Relaxed structures: I41/amd HfSiO4(101) on Pa-3 ZnSe2(110)

2 cells of HfSiO4(101) on 1 of ZnSe2(110), with [010] along [001]; the film is strained by +0.2% and −4.2% in the plane and +1.3% along its normal. The learned potential PET-MAD placed the film on the substrate, for up to three pairs of terminations. DFT then relaxed up to 6 Å on each side of the interface, with the rest of the substrate held and the rest of the film rigid, and the same atoms of each slab alone.

The interface (20 Hf, 80 O, 40 Se, 20 Si and 20 Zn atoms), relaxed in r2SCAN+rVV10:
180
Lattice="6.2798 0 0 0 8.881 0 0 0 60.48" pbc="T T F"
Se 5.268 6.658 7.843
Se 5.517 1.338 8.758
Se 0.806 3.151 8.828
Zn 3.226 6.68 9.181
Zn 3.244 2.303 9.335
Se 0.604 6.737 9.616
Se 3.87 4.518 10.227
Zn 6.217 0.055 10.91
Zn 0.167 4.402 10.997
Se 2.385 0.927 11.174
Se 3.82 7.939 11.224
Se 2.464 4.444 12.143
Se 5.613 2.226 12.353
Zn 3.14 2.22 13.336
Se 5.596 5.694 13.336
Zn 3.14 6.661 13.336
Se 0.683 7.627 13.336
Se 0.683 2.22 14.302
Se 3.823 0 14.589
Zn 0 0 15.556
Se 3.823 3.474 15.556
Zn 0 4.441 15.556
Se 2.457 5.407 15.556
Se 2.457 0 16.522
Se 5.596 6.661 16.81
Se 5.596 1.254 17.776
Zn 3.14 2.22 17.776
Se 0.683 3.187 17.776
Zn 3.14 6.661 17.776
Se 0.683 6.661 18.742
Se 3.823 4.441 19.03
Zn 0 0 19.996
Se 2.457 0.966 19.996
Zn 0 4.441 19.996
Se 3.823 7.915 19.996
Se 2.457 4.441 20.963
Se 5.596 2.22 21.25
Zn 3.14 2.22 22.217
Se 5.596 5.694 22.217
Zn 3.14 6.661 22.217
Se 0.683 7.627 22.217
Se 0.683 2.22 23.183
Se 3.823 0 23.471
Zn 0.018 0.022 24.404
Zn 6.225 4.449 24.397
Se 3.798 3.442 24.478
Se 2.466 5.393 24.454
Se 2.485 8.851 25.431
Se 5.618 6.702 25.621
Se 5.582 1.277 26.625
Se 0.663 3.198 26.607
Zn 3.279 6.575 26.664
Zn 3.063 2.097 26.867
Se 0.696 6.566 27.57
Se 3.775 4.356 28.08
Zn 0.245 8.81 28.49
Zn 6.245 4.396 28.708
Se 2.444 0.918 29.046
Se 4.082 8.029 28.961
Se 2.154 4.836 29.783
O 6.012 2.631 31.484
O 0.337 6.975 31.509
O 3.561 2.601 31.651
Hf 1.66 2.939 31.831
O 2.769 7.185 31.843
Hf 4.692 7.394 31.777
O 4.663 5.325 32.12
O 1.57 0.885 32.169
Si 4.831 2.031 32.423
O 4.838 0.386 32.501
Si 1.508 6.49 32.514
O 1.553 4.839 32.602
Si 1.617 1.004 33.737
Si 4.71 5.442 33.697
O 1.631 2.642 33.888
O 4.787 7.078 33.855
O 4.804 2.244 34.079
O 1.472 6.695 34.155
O 2.802 0.282 34.542
O 5.882 4.711 34.529
O 0.445 0.331 34.604
O 3.534 4.773 34.567
Hf 4.761 0.031 34.882
Hf 1.569 4.488 34.896
Hf 4.728 3.444 35.9
Hf 1.596 7.89 35.93
O 0.416 3.154 36.305
O 2.764 3.169 36.299
O 3.563 7.579 36.289
O 5.905 7.621 36.313
O 4.725 1.265 36.546
O 1.585 5.706 36.556
O 1.627 0.793 37.061
Si 1.599 2.401 37.111
O 4.767 5.234 37.061
Si 4.738 6.842 37.111
Si 4.74 1.437 38.161
O 4.711 3.045 38.212
Si 1.6 5.877 38.161
O 1.571 7.485 38.212
O 1.594 2.598 38.714
O 4.734 7.039 38.714
O 3.58 0.709 39.011
O 5.908 0.681 38.981
O 0.44 5.15 39.011
O 2.768 5.122 38.981
Hf 1.602 0.393 39.331
Hf 4.742 4.834 39.331
Hf 1.597 3.867 40.411
Hf 4.737 8.308 40.411
O 5.897 3.55 40.731
O 2.758 7.991 40.731
O 3.57 3.575 40.759
O 0.43 8.015 40.759
O 1.605 1.661 41.028
O 4.745 6.102 41.028
O 4.767 1.214 41.531
O 1.627 5.655 41.531
Si 4.738 2.822 41.581
Si 1.599 7.263 41.581
Si 1.6 1.858 42.63
Si 4.74 6.298 42.63
O 1.571 3.465 42.681
O 4.711 7.906 42.681
O 4.734 3.019 43.184
O 1.594 7.46 43.184
O 0.44 1.13 43.481
O 2.768 1.102 43.451
O 5.908 5.543 43.451
O 3.58 5.57 43.481
Hf 4.742 0.814 43.8
Hf 1.602 5.255 43.8
Hf 4.737 4.288 44.881
Hf 1.597 8.729 44.881
O 0.43 3.995 45.229
O 2.758 3.971 45.2
O 3.57 8.436 45.229
O 5.897 8.412 45.2
O 4.745 2.082 45.497
O 1.605 6.522 45.497
O 1.627 1.635 46.001
O 4.767 6.076 46.001
Si 1.599 3.243 46.051
Si 4.738 7.684 46.051
Si 4.74 2.278 47.1
Si 1.6 6.719 47.1
O 4.711 3.886 47.151
O 1.571 8.327 47.151
O 1.594 3.44 47.654
O 4.734 7.881 47.654
O 3.571 1.52 47.913
O 5.915 1.529 47.908
O 0.431 5.96 47.913
O 2.775 5.97 47.908
Hf 1.602 1.246 48.3
Hf 4.742 5.687 48.3
Hf 4.739 0.191 49.328
Hf 1.599 4.631 49.328
O 3.563 4.397 49.645
O 5.913 4.39 49.639
O 0.424 8.838 49.645
O 2.773 8.83 49.639
O 1.601 2.446 50.11
O 4.741 6.886 50.11
O 4.738 2.058 50.322
O 1.598 6.498 50.322
Si 4.738 3.704 50.487
Si 1.598 8.144 50.487
O 1.597 4.294 51.679
O 4.737 8.735 51.679
Si 1.602 2.644 51.782
Si 4.742 7.085 51.782
O 4.743 3.822 52.049
O 1.604 8.262 52.049
Hf 4.743 1.761 52.343
Hf 1.603 6.201 52.343
O 0.367 2.06 52.613
O 2.837 2.064 52.614
O 3.507 6.5 52.613
O 5.977 6.505 52.614

The strained slab of I41/amd HfSiO4(101) alone (20 Hf, 80 O and 20 Si atoms), relaxed in r2SCAN+rVV10:
120
Lattice="6.2798 0 0 0 8.881 0 0 0 34.56" pbc="T T F"
O 3.503 2.609 6.753
O 5.975 2.626 6.764
O 0.363 7.05 6.753
O 2.835 7.066 6.764
Hf 1.601 2.932 7.04
Hf 4.741 7.372 7.04
O 1.592 0.869 7.348
O 4.732 5.309 7.348
Si 4.739 2.043 7.603
Si 1.599 6.483 7.603
O 4.746 0.394 7.715
O 1.606 4.834 7.715
Si 1.6 0.991 8.911
Si 4.74 5.431 8.911
O 1.608 2.638 9.063
O 4.748 7.079 9.063
O 4.732 2.261 9.266
O 1.592 6.702 9.266
O 2.777 0.299 9.75
O 0.422 0.317 9.764
O 5.917 4.74 9.75
O 3.562 4.758 9.764
Hf 4.739 0.053 10.069
Hf 1.599 4.494 10.069
Hf 4.736 3.444 11.093
Hf 1.596 7.885 11.093
O 0.423 3.151 11.479
O 2.766 3.171 11.479
O 3.563 7.591 11.479
O 5.906 7.612 11.479
O 4.732 1.27 11.727
O 1.592 5.71 11.727
O 1.629 0.794 12.24
O 4.769 5.234 12.24
Si 1.6 2.401 12.29
Si 4.74 6.842 12.29
Si 4.742 1.437 13.339
Si 1.602 5.877 13.339
O 4.713 3.045 13.39
O 1.573 7.485 13.39
O 1.596 2.599 13.893
O 4.736 7.039 13.893
O 3.582 0.709 14.19
O 5.91 0.681 14.16
O 0.442 5.15 14.19
O 2.77 5.122 14.16
Hf 1.604 0.394 14.509
Hf 4.744 4.834 14.509
Hf 1.599 3.867 15.59
Hf 4.739 8.308 15.59
O 3.572 3.575 15.938
O 5.899 3.551 15.909
O 0.432 8.015 15.938
O 2.76 7.991 15.909
O 1.607 1.661 16.206
O 4.747 6.102 16.206
O 4.769 1.214 16.71
O 1.629 5.655 16.71
Si 4.74 2.822 16.76
Si 1.6 7.263 16.76
Si 1.602 1.858 17.809
Si 4.742 6.298 17.809
O 1.573 3.466 17.86
O 4.713 7.906 17.86
O 4.736 3.019 18.363
O 1.596 7.46 18.363
O 2.77 1.102 18.629
O 5.91 5.543 18.629
O 0.442 1.13 18.66
O 3.582 5.571 18.66
Hf 4.744 0.814 18.979
Hf 1.604 5.255 18.979
Hf 4.739 4.288 20.06
Hf 1.599 8.729 20.06
O 0.432 3.995 20.408
O 2.76 3.971 20.379
O 3.572 8.436 20.408
O 5.899 8.412 20.379
O 4.747 2.082 20.676
O 1.607 6.522 20.676
O 1.629 1.635 21.179
Si 1.6 3.243 21.23
O 4.769 6.076 21.179
Si 4.74 7.684 21.23
Si 4.742 2.278 22.279
O 4.713 3.886 22.33
Si 1.602 6.719 22.279
O 1.573 8.327 22.33
O 1.596 3.44 22.833
O 4.736 7.881 22.833
O 3.573 1.52 23.091
O 5.917 1.529 23.087
O 0.433 5.96 23.091
O 2.777 5.97 23.087
Hf 1.604 1.247 23.479
Hf 4.744 5.687 23.479
Hf 4.741 0.191 24.506
Hf 1.601 4.631 24.506
O 3.565 4.397 24.824
O 5.915 4.39 24.817
O 0.425 8.838 24.824
O 2.775 8.831 24.817
O 1.603 2.446 25.288
O 4.743 6.887 25.288
O 4.74 2.058 25.5
O 1.6 6.499 25.5
Si 4.74 3.704 25.666
Si 1.6 8.144 25.666
O 1.599 4.294 26.858
O 4.739 8.735 26.858
Si 1.604 2.644 26.96
Si 4.744 7.085 26.96
O 4.745 3.822 27.228
O 1.605 8.262 27.228
Hf 4.745 1.761 27.521
Hf 1.605 6.201 27.521
O 0.369 2.06 27.792
O 2.839 2.064 27.793
O 3.509 6.5 27.792
O 5.979 6.505 27.793
